Relaxed structures: KNbO3/LaScO3 on KTaO3(001)

Each layer is strained to the substrate's lattice, and an alloy is one ordered cell. In a superlattice, the layers' middles were held while the interfaces relaxed.

A superlattice of the two layers (K11La13Nb11O72Sc13), relaxed in r2SCAN:
120
Lattice="5.643 0 0 0 5.643 0 0 0 48.6639" pbc="T T T"
Nb 5.593 0.022 0.031
O 4.411 4.139 -0.003
O 0.135 0.011 1.942
K 0.014 2.814 2.01
K 2.862 5.634 2.01
O 2.704 2.826 2.066
Nb 0.119 0.001 4.049
O 1.378 1.401 4.041
O 4.216 1.404 3.962
Nb 2.933 2.822 3.954
O 1.372 4.238 4.039
O 4.214 4.245 3.962
O 5.618 0.001 5.997
K 0.023 2.821 6.014
O 2.824 2.823 6.019
K 2.853 5.642 6.011
Nb 0 0 7.997
O 1.411 1.411 7.997
O 4.232 1.411 7.997
Nb 2.821 2.821 7.997
O 1.411 4.232 7.997
O 4.232 4.232 7.997
O 0 0 9.996
K 2.822 0 9.996
K 0 2.822 9.996
O 2.821 2.822 9.996
Nb 0 0 11.996
O 1.411 1.411 11.996
O 4.232 1.411 11.996
Nb 2.821 2.821 11.996
O 1.411 4.232 11.996
O 4.232 4.232 11.996
O 0 0 13.995
K 2.821 0 13.995
K 0 2.821 13.995
O 2.822 2.821 13.995
Nb 5.642 0.118 15.994
O 1.406 1.378 15.973
O 4.229 1.38 16.015
Nb 2.81 2.939 15.991
O 1.401 4.198 15.973
O 4.222 4.2 16.018
K 2.809 0.059 17.965
O 2.737 2.798 17.991
K 5.639 2.878 17.977
O 0.06 5.623 17.991
O 4.2 1.372 19.885
O 4.237 4.217 19.892
Nb 5.607 0.122 20.003
Nb 2.835 2.96 19.997
O 1.431 1.364 20.152
O 1.46 4.278 20.15
O 3.039 2.722 21.899
O 5.323 5.613 21.917
K 0.028 2.916 22.072
La 2.8 0.226 22.17
O 1.798 4.545 23.731
O 1.315 1.537 23.786
Sc 2.821 2.822 24.088
Sc 0.072 5.597 24.08
O 4.033 1.14 24.324
O 4.49 3.993 24.52
O 0.523 0.117 26.117
La 5.613 2.599 26.09
O 2.317 2.969 26.11
La 2.899 5.443 26.064
O 3.991 1.151 27.705
O 4.513 3.956 27.736
Sc 2.842 2.824 28.154
Sc 0.008 5.637 28.152
O 1.17 1.666 28.572
O 1.679 4.488 28.581
La 2.765 0.216 30.198
O 3.364 2.665 30.204
La 0.068 3.037 30.191
O 5.111 5.492 30.203
O 1.155 1.67 31.825
O 1.666 4.492 31.825
Sc 0 0 32.25
Sc 2.821 2.821 32.25
O 3.977 1.151 32.676
O 4.488 3.973 32.676
O 0.535 0.152 34.302
La 5.583 2.605 34.302
O 2.287 2.973 34.302
La 2.881 5.426 34.302
O 3.977 1.151 35.928
O 4.488 3.973 35.928
Sc 0 0 36.354
Sc 2.821 2.821 36.354
O 1.155 1.67 36.78
O 1.666 4.492 36.78
La 2.762 0.217 38.405
O 3.356 2.67 38.405
La 0.06 3.038 38.405
O 5.108 5.491 38.405
O 1.153 1.67 40.031
O 1.665 4.493 40.03
Sc 5.638 0 40.446
Sc 2.822 2.821 40.447
O 3.975 1.152 40.882
O 4.485 3.974 40.884
O 0.522 0.15 42.493
La 5.583 2.6 42.503
O 2.289 2.973 42.49
La 2.872 5.421 42.499
O 3.94 1.113 44.166
O 4.516 3.935 44.176
Sc 2.794 2.815 44.536
Sc 0.014 5.635 44.531
O 1.106 1.705 44.926
O 1.703 4.531 44.922
La 2.797 0.176 46.582
O 3.253 2.705 46.562
La 5.628 2.982 46.592
O 5.207 5.549 46.576
O 1.269 1.473 48.211
O 1.475 4.388 48.204
Sc 2.82 2.858 48.643
O 4.16 1.265 48.659
